Relaxed structures from a DFT study of one Rh atom on free-standing monolayer 1H-MoTe2 with O in place of one Te of the upper face

They can include metastable forms and reference structures, such as a clean host or a free molecule. Learned potentials proposed many of the starting structures, and made any amorphous part.

A slab (Mo21ORhTe41, net moment 3 μB), relaxed in r2SCAN+rVV10:
64
Lattice="15.928 3.0653 0 -10.6187 12.2614 0 0 0 18" pbc="T T F"
Te 0.006 0.006 6.681
Te -1.772 3.048 6.987
Te 1.78 3.026 7.03
Te 5.319 3.072 7.022
Te 8.85 3.072 7.027
Te 12.394 3.086 6.97
Te -3.54 6.121 7.019
Te 0.004 6.132 6.997
Te 3.538 6.109 7.038
Te 7.074 6.13 7.041
Te 10.609 6.141 7.014
Te -5.309 9.192 6.995
Te -1.775 9.2 7.019
Te 1.776 9.192 7.02
Te 5.311 9.186 7.013
Te 8.837 9.202 7.027
Te -7.106 12.284 7.026
Te -3.559 12.273 7.028
Te -0.009 12.262 6.988
Te 3.554 12.259 6.967
Te 7.056 12.269 6.99
Mo 1.58 0.907 8.727
Mo 14.297 3.992 8.684
Mo 5.287 13.455 8.683
Mo 5.295 1.053 8.823
Mo -0.005 4.086 8.785
Mo 3.559 4.055 8.829
Mo 7.081 4.082 8.834
Mo 10.645 4.098 8.8
Mo -1.763 7.144 8.805
Mo 1.759 7.144 8.817
Mo 12.392 7.125 8.804
Mo -5.311 7.158 8.81
Mo 5.3 7.159 8.829
Mo 8.85 7.159 8.826
Mo -7.083 10.21 8.785
Mo -3.559 10.215 8.81
Mo 0.007 10.234 8.802
Mo 3.56 10.238 8.796
Mo 7.053 10.239 8.808
Mo -1.757 13.282 8.809
Mo 1.786 13.295 8.755
O 5.274 15.309 9.655
Te -1.72 2.945 10.545
Te 12.502 3.073 10.54
Te 3.596 12.356 10.541
Te 6.993 12.373 10.545
Te 1.707 3.075 10.646
Te 5.312 3.061 10.645
Te 8.885 3.064 10.607
Te -3.532 6.11 10.597
Te -0.011 6.117 10.607
Te 3.527 6.117 10.617
Te 7.078 6.136 10.622
Te 10.633 6.127 10.612
Te -5.326 9.193 10.607
Te -1.768 9.201 10.594
Te 1.782 9.215 10.595
Te 5.302 9.218 10.615
Te 8.833 9.225 10.606
Te -7.088 12.196 10.647
Te -3.543 12.266 10.603
Te 0.038 12.282 10.589
Rh 1.173 0.662 11.319

A slab (Mo21ORhTe41, net moment 3 μB), relaxed in r2SCAN+rVV10:
64
Lattice="15.928 3.0653 0 -10.6187 12.2614 0 0 0 18" pbc="T T F"
Te 0.011 0.01 6.808
Te -1.794 3.024 7.129
Te 1.783 3.073 7.054
Te 5.327 3.069 7.109
Te 8.864 3.066 7.138
Te -3.545 6.125 7.137
Te -0.01 6.13 7.109
Te 3.538 6.129 7.116
Te 7.084 6.133 7.133
Te 10.61 6.151 7.132
Te -5.312 9.193 7.118
Te -1.767 9.198 7.14
Te 1.769 9.199 7.133
Te 5.316 9.187 7.128
Te 8.836 9.213 7.14
Te -7.059 12.267 7.058
Te -3.524 12.262 7.129
Te 7.025 12.272 7.132
Te 12.424 3.073 7.172
Te 0.028 12.278 7.163
Te 3.555 12.29 7.17
Mo 1.692 0.975 8.762
Mo 5.295 1.026 8.897
Mo 14.362 3.983 8.869
Mo 0.008 4.061 8.874
Mo 3.532 4.063 8.893
Mo 7.083 4.085 8.925
Mo 10.623 4.117 8.918
Mo -1.77 7.14 8.925
Mo 1.763 7.138 8.914
Mo 5.302 7.139 8.924
Mo 12.377 7.148 8.934
Mo -5.315 7.16 8.932
Mo 8.842 7.17 8.934
Mo -7.101 10.241 8.881
Mo -3.551 10.22 8.925
Mo 0.003 10.221 8.94
Mo 3.557 10.201 8.913
Mo 7.059 10.222 8.936
Mo -1.767 13.282 8.942
Mo 5.308 13.52 8.866
Mo 1.783 13.294 8.976
O 0.103 0.066 9.735
Te 1.737 2.967 10.643
Te -7.176 12.285 10.647
Te -1.717 2.988 10.683
Te 5.297 3.056 10.703
Te 8.859 3.072 10.724
Te -3.537 6.126 10.729
Te 0.002 6.087 10.701
Te 3.523 6.095 10.705
Te 7.073 6.127 10.723
Te 10.611 6.149 10.73
Te -5.348 9.221 10.707
Te -1.779 9.189 10.721
Te 1.776 9.181 10.716
Te 5.308 9.177 10.725
Te 8.836 9.222 10.733
Te -3.567 12.266 10.717
Te 7.022 12.359 10.685
Te 12.38 3.093 10.798
Te 3.541 12.226 10.798
Te -0.001 12.261 10.751
Rh 4.175 14.651 11.192

A slab (Mo21ORhTe41, net moment 3 μB), relaxed in r2SCAN+rVV10:
64
Lattice="15.928 3.0653 0 -10.6187 12.2614 0 0 0 18" pbc="T T F"
Te 0.033 0.022 6.425
Te 1.817 3.064 6.733
Te -7.063 12.295 6.727
Te -1.746 3.044 6.759
Te 5.36 3.093 6.771
Te 8.897 3.083 6.811
Te -3.524 6.116 6.788
Te 3.565 6.148 6.794
Te 7.106 6.144 6.807
Te 10.631 6.132 6.798
Te 0.035 6.155 6.753
Te -5.282 9.2 6.752
Te -1.745 9.203 6.786
Te 1.806 9.226 6.8
Te 5.313 9.215 6.798
Te 8.847 9.223 6.799
Te -3.518 12.278 6.783
Te 7.061 12.296 6.764
Te 12.444 3.06 6.864
Te 0.054 12.297 6.859
Te 3.551 12.319 6.864
Mo 1.639 0.944 8.442
Mo 14.433 4.01 8.486
Mo 0.043 4.091 8.521
Mo -7.06 10.249 8.521
Mo 5.367 13.567 8.489
Mo 5.301 1.052 8.553
Mo -3.512 4.058 8.58
Mo 3.572 4.073 8.56
Mo 7.116 4.094 8.601
Mo 10.646 4.116 8.618
Mo -1.743 7.137 8.565
Mo -5.294 7.174 8.574
Mo 1.786 7.168 8.584
Mo 5.333 7.165 8.595
Mo 8.871 7.182 8.596
Mo -3.536 10.224 8.571
Mo 0.023 10.202 8.597
Mo 3.567 10.226 8.613
Mo 7.064 10.264 8.586
Mo -1.777 13.307 8.602
Mo 1.801 13.31 8.68
O 0.08 0.051 9.439
Te -1.657 3.005 10.323
Te 1.76 2.969 10.3
Te -7.171 12.297 10.302
Te 7.072 12.398 10.325
Te 5.322 3.067 10.375
Te 8.89 3.074 10.411
Te 12.577 3.256 10.424
Te -3.516 6.118 10.361
Te 0.026 6.104 10.358
Te 3.548 6.111 10.369
Te 7.104 6.144 10.392
Te 10.642 6.167 10.399
Te -5.32 9.226 10.357
Te -1.775 9.17 10.366
Te 1.794 9.21 10.402
Te 5.337 9.204 10.4
Te 8.852 9.25 10.377
Te -3.582 12.27 10.367
Te 3.779 12.332 10.42
Te -0.119 12.191 10.452
Rh 1.798 13.312 11.575

A slab (Mo21ORhTe41, net moment 3 μB), relaxed in r2SCAN+rVV10:
64
Lattice="15.928 3.0653 0 -10.6187 12.2614 0 0 0 18" pbc="T T F"
Rh 5.3 13.197 6.517
Te 0.005 0.208 7.326
Te 3.388 12.191 7.746
Te 7.217 12.198 7.746
Te -1.797 3.06 7.844
Te 1.8 3.058 7.848
Te 12.393 3.095 7.802
Te -5.272 9.195 7.848
Te 5.305 9.177 7.845
Te -7.081 12.292 7.798
Te -0.049 12.261 7.848
Te 5.33 3.078 7.874
Te 8.856 3.072 7.893
Te -3.54 6.127 7.883
Te -0.003 6.128 7.853
Te 3.537 6.122 7.888
Te 7.079 6.13 7.902
Te 10.604 6.14 7.869
Te -1.767 9.19 7.884
Te 1.756 9.168 7.873
Te 8.855 9.177 7.877
Te -3.552 12.267 7.886
Mo 5.299 13.512 9.401
Mo 1.607 0.883 9.507
Mo 14.33 3.954 9.503
Mo -0.001 4.064 9.62
Mo 3.557 10.205 9.637
Mo 7.051 10.213 9.639
Mo -7.067 10.267 9.597
Mo 1.748 13.326 9.598
Mo 5.271 1.037 9.655
Mo 3.553 4.061 9.668
Mo 7.086 4.084 9.693
Mo 10.66 4.106 9.656
Mo -1.759 7.135 9.674
Mo 1.753 7.133 9.677
Mo 12.376 7.128 9.664
Mo -5.317 7.165 9.667
Mo 5.298 7.161 9.68
Mo 8.854 7.154 9.69
Mo -3.546 10.216 9.675
Mo 0.008 10.231 9.664
Mo -1.774 13.284 9.679
O 5.311 15.278 10.395
Te 3.642 12.393 11.294
Te 6.961 12.403 11.293
Te -1.717 2.927 11.38
Te 1.716 2.924 11.38
Te 12.534 3.084 11.388
Te -5.354 9.223 11.448
Te -7.218 12.28 11.395
Te 5.302 3.051 11.48
Te 8.893 3.071 11.468
Te -3.54 6.114 11.458
Te -0.003 6.077 11.461
Te 3.524 6.105 11.47
Te 7.073 6.138 11.483
Te 10.633 6.124 11.481
Te -1.763 9.195 11.461
Te 1.787 9.21 11.454
Te 5.302 9.224 11.461
Te 8.824 9.233 11.463
Te -3.573 12.269 11.462
Te 0.037 12.286 11.45

A slab (Mo21ORhTe41, net moment 3 μB), relaxed in r2SCAN+rVV10:
64
Lattice="15.928 3.0653 0 -10.6187 12.2614 0 0 0 18" pbc="T T F"
Rh -8.714 11.161 6.307
Te 5.307 15.324 7.663
Te 1.775 3.017 8.049
Te 3.574 12.279 8.05
Te -1.784 3.037 8.059
Te 5.322 3.069 8.066
Te 8.862 3.07 8.093
Te 12.409 3.095 8.062
Te -3.542 6.124 8.094
Te 0 6.125 8.062
Te 3.534 6.11 8.087
Te 7.082 6.132 8.097
Te 10.611 6.139 8.081
Te -5.311 9.194 8.073
Te -1.771 9.196 8.094
Te 1.779 9.202 8.087
Te 5.304 9.18 8.067
Te 8.848 9.202 8.097
Te -7.134 12.239 8.057
Te -3.539 12.261 8.092
Te 0.005 12.267 8.062
Te 7.06 12.321 8.063
Mo 1.563 0.908 9.765
Mo 14.321 3.998 9.786
Mo 0.002 4.06 9.834
Mo 1.791 13.297 9.835
Mo 5.292 13.517 9.767
Mo 5.293 1.044 9.862
Mo 3.54 4.04 9.863
Mo 7.079 4.081 9.884
Mo 10.641 4.108 9.876
Mo -1.758 7.137 9.879
Mo 1.763 7.14 9.874
Mo 5.299 7.148 9.881
Mo 12.383 7.128 9.875
Mo -5.31 7.17 9.888
Mo 8.853 7.158 9.891
Mo -7.078 10.214 9.872
Mo -3.56 10.212 9.883
Mo 0.009 10.237 9.874
Mo 3.573 10.236 9.862
Mo 7.045 10.223 9.864
Mo -1.754 13.28 9.878
O 15.903 3.08 10.694
Te 1.716 2.946 11.613
Te -1.725 2.965 11.624
Te 12.504 3.083 11.623
Te -7.2 12.286 11.612
Te 3.606 12.361 11.617
Te 6.989 12.356 11.612
Te 5.303 3.051 11.678
Te 8.876 3.065 11.672
Te -3.533 6.113 11.671
Te 0.005 6.086 11.662
Te 3.522 6.092 11.663
Te 7.074 6.13 11.679
Te 10.628 6.132 11.689
Te -5.328 9.207 11.693
Te -1.762 9.197 11.664
Te 1.79 9.21 11.657
Te 5.305 9.203 11.676
Te 8.825 9.226 11.671
Te -3.559 12.271 11.663
Te 0.038 12.284 11.665

A slab (Mo21ORhTe41, net moment 3 μB), relaxed in r2SCAN+rVV10:
64
Lattice="15.928 3.0653 0 -10.6187 12.2614 0 0 0 18" pbc="T T F"
Rh 3.411 14.231 6.308
Te 0.003 0.005 7.661
Te -1.772 3.027 8.048
Te 7.035 12.282 8.049
Te 1.787 3.034 8.061
Te 5.32 3.069 8.082
Te 8.854 3.064 8.098
Te 12.449 3.052 8.058
Te -3.54 6.12 8.088
Te 0.002 6.124 8.061
Te 3.537 6.118 8.093
Te 7.079 6.129 8.097
Te 10.606 6.144 8.067
Te -5.314 9.199 8.064
Te -1.77 9.197 8.095
Te 1.769 9.197 8.091
Te 5.306 9.185 8.067
Te 8.833 9.212 8.088
Te -7.095 12.289 8.06
Te -3.545 12.267 8.095
Te -0.003 12.264 8.072
Te 3.547 12.321 8.055
Mo 1.612 0.927 9.786
Mo 14.369 3.985 9.764
Mo 0.002 4.063 9.834
Mo -7.104 10.23 9.835
Mo 5.314 13.52 9.764
Mo 5.291 1.039 9.877
Mo 3.546 4.059 9.876
Mo 7.082 4.082 9.892
Mo 10.64 4.114 9.864
Mo -1.758 7.134 9.874
Mo 1.759 7.142 9.878
Mo 12.387 7.114 9.862
Mo -5.317 7.164 9.875
Mo 5.304 7.156 9.884
Mo 8.85 7.164 9.882
Mo -3.559 10.216 9.88
Mo 0.005 10.239 9.883
Mo 3.565 10.223 9.862
Mo 7.037 10.243 9.864
Mo -1.755 13.276 9.888
Mo 1.764 13.285 9.869
O 0.024 0.015 10.693
Te -1.716 2.957 11.615
Te 1.727 2.959 11.623
Te 12.516 3.097 11.61
Te -7.189 12.274 11.625
Te 3.62 12.356 11.61
Te 7.001 12.369 11.613
Te 5.305 3.058 11.69
Te 8.887 3.072 11.671
Te -3.538 6.105 11.657
Te 0.001 6.086 11.664
Te 3.525 6.109 11.672
Te 7.08 6.136 11.68
Te 10.627 6.131 11.676
Te -5.351 9.214 11.663
Te -1.773 9.189 11.665
Te 1.787 9.209 11.662
Te 5.299 9.21 11.678
Te 8.823 9.231 11.664
Te -3.558 12.264 11.672
Te 0.019 12.273 11.692

A slab (Mo21ORhTe41, net moment 3 μB), relaxed in r2SCAN+rVV10:
64
Lattice="15.928 3.0653 0 -10.6187 12.2614 0 0 0 18" pbc="T T F"
Te 15.752 3.044 6.763
Te 1.792 3.066 7.141
Te 12.263 3.076 7.115
Te -1.81 3.111 7.164
Te 10.559 6.186 7.243
Te -0.006 12.223 7.202
Te 3.558 12.229 7.207
Te 5.318 3.031 7.312
Te 8.791 3.083 7.268
Te 0.014 6.115 7.258
Te -3.554 6.159 7.267
Te 7.057 6.157 7.31
Te -5.309 9.217 7.34
Te -1.758 9.174 7.3
Te 1.798 9.157 7.275
Te 5.334 9.21 7.317
Te -3.528 12.238 7.293
Te 3.556 6.06 7.365
Te 8.808 9.27 7.352
Te 7.12 12.383 7.353
Te -7.091 12.3 7.462
Mo 1.307 0.967 8.763
Mo 14.142 4.014 8.8
Mo 1.766 13.307 8.948
Mo 5.205 13.553 8.905
Mo 0.033 4.011 8.988
Mo 10.603 4.118 9.005
Mo 12.369 7.149 9.019
Mo -1.717 13.271 9.036
Mo 3.516 3.931 9.121
Mo 7.048 4.112 9.104
Mo -1.753 7.104 9.074
Mo 1.754 7.122 9.09
Mo -5.278 7.167 9.113
Mo 5.321 7.165 9.127
Mo 8.829 7.179 9.098
Mo -3.508 10.202 9.117
Mo 0.042 10.214 9.054
Mo 3.55 10.22 9.07
Mo 7.02 10.325 9.125
Mo 5.437 1.056 9.161
Mo -6.972 10.23 9.221
O 15.661 3.119 9.798
Te -1.753 2.923 10.71
Te 12.451 3.089 10.725
Te 8.886 3.074 10.83
Te 0.007 6.014 10.848
Te 10.63 6.131 10.841
Te 0.081 12.284 10.814
Te 3.566 12.39 10.763
Te 1.687 2.777 10.875
Te 5.324 3.068 10.949
Te -3.51 6.074 10.873
Te 3.515 6.053 10.867
Te 7.085 6.149 10.916
Te -1.701 9.159 10.864
Te 1.79 9.191 10.872
Te 5.286 9.24 10.911
Te 8.819 9.256 10.885
Te -3.365 12.254 10.904
Te 6.96 12.519 10.91
Te -5.21 9.139 10.969
Rh -9.01 12.224 10.951
Te -6.579 12.128 11.237

A slab (Mo21ORhTe41, net moment 3 μB), relaxed in r2SCAN+rVV10:
64
Lattice="15.928 3.0653 0 -10.6187 12.2614 0 0 0 18" pbc="T T F"
Te 1.811 3.244 6.994
Te 3.492 12.233 7.141
Te 0.094 0.049 7.192
Te -1.752 2.967 7.246
Te 12.381 3.042 7.208
Te 5.343 3.098 7.191
Te 8.86 3.077 7.195
Te -0.023 6.115 7.241
Te 10.643 6.147 7.248
Te 3.573 6.203 7.182
Te 7.111 6.185 7.224
Te -1.798 9.174 7.237
Te 1.756 9.197 7.22
Te -6.968 12.225 7.204
Te -3.524 12.242 7.233
Te -0.023 12.239 7.198
Te -3.55 6.11 7.266
Te -5.335 9.192 7.291
Te 8.84 9.246 7.277
Te 5.328 9.251 7.251
Te 7.019 12.364 7.413
Mo 2.003 1.306 8.834
Mo 5.345 1.064 9.003
Mo 14.162 3.926 9.019
Mo 0.074 4.016 8.989
Mo -3.492 4.054 9.046
Mo 3.543 4.145 8.953
Mo 7.104 4.122 8.993
Mo 10.613 4.073 9.012
Mo -1.783 7.141 9.044
Mo 1.785 7.147 8.999
Mo 5.315 7.186 9.018
Mo 8.872 7.18 9.044
Mo -0.023 10.207 9.014
Mo 3.512 10.25 9.022
Mo 1.756 13.231 8.998
Mo -1.759 13.298 9
Mo -5.303 7.149 9.083
Mo -3.54 10.196 9.058
Mo 7.062 10.229 9.088
Mo 4.986 13.302 9.083
Mo -6.984 10.241 9.177
Rh -9.257 11.902 10.227
O 4.707 14.992 10.178
Te -1.687 2.924 10.788
Te 12.353 3.011 10.818
Te 1.837 3.097 10.811
Te 5.319 3.132 10.766
Te 8.844 3.076 10.805
Te 0.019 6.08 10.782
Te 3.55 6.144 10.8
Te 10.645 6.112 10.821
Te 7.088 6.15 10.81
Te -1.755 9.179 10.841
Te 1.75 9.174 10.801
Te 5.269 9.204 10.838
Te -3.501 12.284 10.807
Te -0.024 12.252 10.802
Te -3.51 6.084 10.856
Te -5.243 9.152 10.924
Te 8.846 9.199 10.872
Te 3.397 12.211 10.92
Te 6.973 12.3 10.876
Te -6.831 12.281 11.006

A slab (Mo21ORhTe41, net moment 3 μB), relaxed in r2SCAN+rVV10:
64
Lattice="15.928 3.0653 0 -10.6187 12.2614 0 0 0 18" pbc="T T F"
Te 5.147 15.208 6.952
Te 12.216 2.964 7.167
Te 3.444 12.16 7.228
Te 5.362 3.109 7.325
Te 1.859 3.187 7.313
Te 0.036 6.251 7.259
Te -5.193 9.101 7.258
Te 5.35 9.222 7.348
Te -3.498 12.221 7.322
Te -0.032 12.2 7.311
Te -1.653 2.98 7.397
Te 8.825 3.053 7.387
Te -3.474 6.072 7.367
Te 10.66 6.117 7.352
Te 3.582 6.182 7.394
Te 7.113 6.168 7.387
Te -1.749 9.175 7.387
Te 1.803 9.193 7.356
Te 8.892 9.206 7.399
Te -6.931 12.242 7.405
Te 7.063 12.306 7.409
Rh -8.923 11.933 8.938
Mo 0.372 1.723 9.004
Mo 13.98 3.734 8.978
Mo 5.013 13.309 9.033
Mo 5.476 1.107 9.134
Mo -3.485 4.027 9.145
Mo 10.673 4.053 9.126
Mo 0.142 4.373 9.125
Mo -6.828 10.06 9.119
Mo 3.566 10.24 9.146
Mo -1.748 13.217 9.142
Mo 1.745 13.242 9.081
Mo 3.66 4.114 9.158
Mo 7.075 4.115 9.169
Mo -1.71 7.107 9.162
Mo 8.916 7.138 9.172
Mo -5.215 7.155 9.163
Mo 1.754 7.185 9.166
Mo 5.345 7.224 9.176
Mo -3.557 10.188 9.151
Mo 0.045 10.214 9.15
Mo 7.078 10.231 9.161
O 4.998 15.167 9.983
Te -7.093 12.283 10.728
Te -1.587 2.866 10.776
Te 7.005 12.408 10.811
Te 1.825 3.049 10.904
Te 8.874 3.046 10.911
Te 10.693 6.085 10.95
Te 3.569 6.161 10.945
Te -1.747 9.185 10.925
Te 8.887 9.221 10.939
Te 0.015 12.24 10.94
Te 12.388 2.971 10.966
Te 5.354 3.081 10.989
Te -3.469 6.054 10.951
Te 0.037 6.208 11.048
Te 7.116 6.162 10.964
Te -5.226 9.135 11.032
Te 1.811 9.218 10.958
Te 5.339 9.253 10.98
Te -3.512 12.234 10.965
Te 3.494 12.284 10.961

A slab (Mo21ORhTe41, net moment 3 μB), relaxed in r2SCAN+rVV10:
64
Lattice="15.928 3.0653 0 -10.6187 12.2614 0 0 0 18" pbc="T T F"
Te -6.595 11.969 6.824
Te 5.288 15.3 7.117
Te 12.251 2.984 7.292
Te -5.167 9.028 7.321
Te -3.356 12.182 7.31
Te 5.282 3.099 7.4
Te 8.845 3.066 7.411
Te 7.081 6.15 7.448
Te 0.072 6.162 7.439
Te 3.561 6.22 7.428
Te -1.676 9.114 7.406
Te 5.337 9.22 7.433
Te 8.877 9.173 7.426
Te 0.033 12.203 7.405
Te 3.539 12.268 7.412
Te 6.998 12.29 7.363
Te 1.885 3.06 7.534
Te -3.444 6.032 7.46
Te 10.665 6.121 7.477
Te 1.826 9.198 7.465
Te -1.635 2.95 7.633
Rh 2.245 0.538 8.442
Mo -6.975 10.225 8.951
Mo -5.284 13.118 8.969
Mo -3.467 10.16 9.133
Mo 5.206 13.498 9.147
Mo 13.928 3.748 9.196
Mo 10.643 4.04 9.227
Mo 7.086 4.07 9.196
Mo -5.247 7.086 9.21
Mo 8.861 7.142 9.243
Mo 0.03 10.195 9.233
Mo 3.589 10.267 9.24
Mo 7.109 10.258 9.189
Mo -1.73 13.263 9.185
Mo 1.757 13.28 9.203
Mo 3.581 4.271 9.273
Mo -1.711 7.119 9.263
Mo 12.421 7.11 9.299
Mo 1.804 7.181 9.292
Mo 5.315 7.199 9.252
Mo 0.306 1.662 9.376
Mo 0.112 4.311 9.362
O 4.896 15.243 10.244
Te -7.19 12.295 10.661
Te 7.09 12.453 10.841
Te 5.283 2.916 10.878
Te -5.324 9.22 10.887
Te -3.575 12.223 10.891
Te -1.692 2.913 11.03
Te 8.823 3.035 11.001
Te 7.079 6.102 11.019
Te 10.621 6.093 11.044
Te -1.771 9.2 11.014
Te 8.862 9.225 11.01
Te 5.378 9.271 11.028
Te -0.003 12.242 11.011
Te 3.591 12.356 11.008
Te 12.304 2.973 11.133
Te -3.508 6.105 11.06
Te 3.589 6.221 11.124
Te 1.821 9.257 11.05
Te 1.811 3.149 11.172
Te 0.028 6.251 11.176

A slab (Mo21ORhTe41, net moment 3 μB), relaxed in r2SCAN+rVV10:
64
Lattice="15.928 3.0653 0 -10.6187 12.2614 0 0 0 18" pbc="T T F"
Te -6.616 12.006 6.748
Te 15.894 3.101 7.121
Te 12.309 3.037 7.22
Te -5.184 9.04 7.219
Te 5.283 3.119 7.272
Te 8.859 3.067 7.298
Te 7.097 6.136 7.34
Te -1.697 9.129 7.298
Te 1.807 9.19 7.341
Te 5.33 9.208 7.309
Te 8.878 9.172 7.321
Te -3.416 12.221 7.267
Te 0.026 12.226 7.285
Te 3.552 12.28 7.298
Te 7.04 12.29 7.278
Te -3.471 6.043 7.37
Te 0.039 6.109 7.355
Te 3.54 6.15 7.365
Te 10.665 6.133 7.361
Te -1.689 3.005 7.502
Te 1.786 3.008 7.537
Rh 2.239 0.529 8.41
Mo -6.942 10.25 8.894
Mo -5.372 13.227 8.914
Mo -3.5 10.147 9.042
Mo 5.237 13.474 9.046
Mo 14.027 3.826 9.11
Mo 7.083 4.048 9.093
Mo 10.628 4.061 9.116
Mo -5.27 7.107 9.117
Mo 8.869 7.143 9.137
Mo 5.325 7.185 9.129
Mo 0.019 10.211 9.112
Mo 7.104 10.238 9.084
Mo 3.578 10.256 9.113
Mo -1.717 13.285 9.086
Mo 1.756 13.291 9.085
Mo 3.601 4.137 9.189
Mo -1.726 7.137 9.152
Mo 12.41 7.107 9.196
Mo 1.773 7.175 9.171
Mo 0.081 4.224 9.283
Mo 0.606 1.429 9.816
O 4.861 15.16 10.248
Te -7.207 12.299 10.664
Te 7.099 12.417 10.75
Te -5.316 9.212 10.826
Te -3.591 12.247 10.768
Te -1.702 2.89 10.938
Te 5.323 2.968 10.857
Te 8.841 3.042 10.903
Te 7.085 6.101 10.904
Te 10.617 6.095 10.949
Te -1.768 9.214 10.906
Te 8.853 9.217 10.91
Te 1.807 9.254 10.923
Te 5.357 9.254 10.908
Te 0.01 12.252 10.902
Te 3.582 12.339 10.88
Te 12.318 2.989 10.981
Te -3.513 6.112 10.952
Te 0.008 6.244 11.044
Te 3.585 6.206 10.959
Te 1.837 3.337 11.252

A slab (Mo21ORhTe41, net moment 3 μB), relaxed in r2SCAN+rVV10:
64
Lattice="15.928 3.0653 0 -10.6187 12.2614 0 0 0 18" pbc="T T F"
Te -6.908 12.205 6.994
Te 12.342 3.039 7.14
Te 0.089 0.059 7.194
Te 5.342 3.084 7.189
Te 8.866 3.073 7.208
Te 1.799 3.181 7.205
Te 3.559 6.171 7.244
Te 7.1 6.17 7.21
Te -1.772 9.148 7.236
Te -5.324 9.177 7.246
Te 1.764 9.177 7.221
Te 5.325 9.242 7.235
Te -3.486 12.234 7.174
Te -0.009 12.225 7.202
Te 3.516 12.265 7.211
Te 7.005 12.335 7.244
Te -3.528 6.09 7.269
Te -0.007 6.095 7.278
Te 10.642 6.143 7.26
Te 8.845 9.226 7.251
Te -1.72 2.962 7.41
Mo 2.133 1.082 8.835
Mo 3.594 4.102 9.006
Mo 7.096 4.112 8.99
Mo 10.641 4.061 9.019
Mo -5.303 7.139 9.05
Mo 1.755 7.165 9.048
Mo 5.344 7.195 9.019
Mo 8.844 7.165 9.037
Mo -3.531 10.223 9.006
Mo -0.001 10.193 9.018
Mo 3.515 10.221 9.019
Mo -7.1 10.318 8.99
Mo 7.08 10.285 9.037
Mo -5.264 13.259 8.952
Mo -1.765 13.272 8.993
Mo 1.723 13.295 8.999
Mo 5.173 13.367 9.02
Mo 14.01 3.798 9.081
Mo -1.77 7.13 9.067
Mo 12.379 7.136 9.084
Mo 0.066 4.154 9.172
Rh 0.368 1.363 10.226
O 4.717 14.976 10.176
Te 5.362 3.043 10.769
Te 8.837 3.059 10.788
Te 7.084 6.137 10.82
Te 10.594 6.106 10.838
Te 3.583 6.169 10.804
Te -5.341 9.231 10.784
Te -1.785 9.204 10.824
Te 1.767 9.209 10.834
Te 5.315 9.242 10.816
Te 8.831 9.225 10.835
Te -0.021 12.241 10.8
Te -7.019 12.303 10.812
Te -3.529 12.264 10.792
Te 3.477 12.262 10.823
Te 7.002 12.404 10.787
Te -1.793 2.955 10.873
Te 12.275 2.971 10.921
Te -3.547 6.122 10.869
Te -0.002 6.204 10.914
Te 1.909 3.275 11.006

A slab (Mo21ORhTe41, net moment 3 μB), relaxed in r2SCAN+rVV10:
64
Lattice="15.928 3.0653 0 -10.6187 12.2614 0 0 0 18" pbc="T T F"
Te 15.757 3.071 6.97
Te 12.196 3.036 7.187
Te -6.863 12.12 7.236
Te -3.362 12.14 7.21
Te -1.871 3.032 7.328
Te 8.761 3.04 7.321
Te 1.682 3.173 7.26
Te -3.561 6.098 7.326
Te 7.014 6.121 7.349
Te 10.525 6.139 7.33
Te -0.032 6.175 7.291
Te 3.511 6.225 7.252
Te -5.222 9.13 7.318
Te -1.733 9.139 7.316
Te 1.775 9.199 7.332
Te -0.002 12.219 7.296
Te 3.512 12.265 7.283
Te 5.22 2.964 7.432
Te 5.316 9.228 7.353
Te 8.81 9.231 7.354
Te 7.031 12.38 7.363
Rh 0.74 1.387 8.94
Mo 13.983 3.883 8.97
Mo 5.151 13.517 9.028
Mo 3.221 1.728 9.09
Mo 7.037 4.069 9.135
Mo 10.542 4.058 9.096
Mo -0.055 4.177 9.086
Mo 3.421 4.33 9.13
Mo -5.294 7.126 9.14
Mo -1.773 7.123 9.128
Mo 1.753 7.147 9.13
Mo 12.31 7.13 9.112
Mo 5.244 7.152 9.141
Mo 8.771 7.168 9.138
Mo -6.956 10.153 9.113
Mo -3.442 10.187 9.127
Mo 0.004 10.193 9.12
Mo 3.53 10.246 9.117
Mo 7.051 10.292 9.136
Mo -4.993 12.96 9.117
Mo -1.76 13.24 9.113
Mo 1.724 13.309 9.058
O 15.536 3.04 9.942
Te -1.813 2.917 10.801
Te 5.209 2.95 10.818
Te 6.969 12.471 10.839
Te 8.803 3.038 10.914
Te 12.325 3.042 10.905
Te 1.634 3.059 10.924
Te -3.546 6.071 10.933
Te -0.03 6.127 10.941
Te 7.017 6.116 10.933
Te 10.552 6.11 10.906
Te -5.232 9.146 10.939
Te -1.725 9.142 10.936
Te 1.777 9.215 10.92
Te 5.299 9.245 10.918
Te 8.806 9.238 10.928
Te 0.04 12.256 10.897
Te 3.532 12.366 10.873
Te 3.496 6.213 11.021
Te -6.914 12.137 10.959
Te -3.356 12.152 11.03
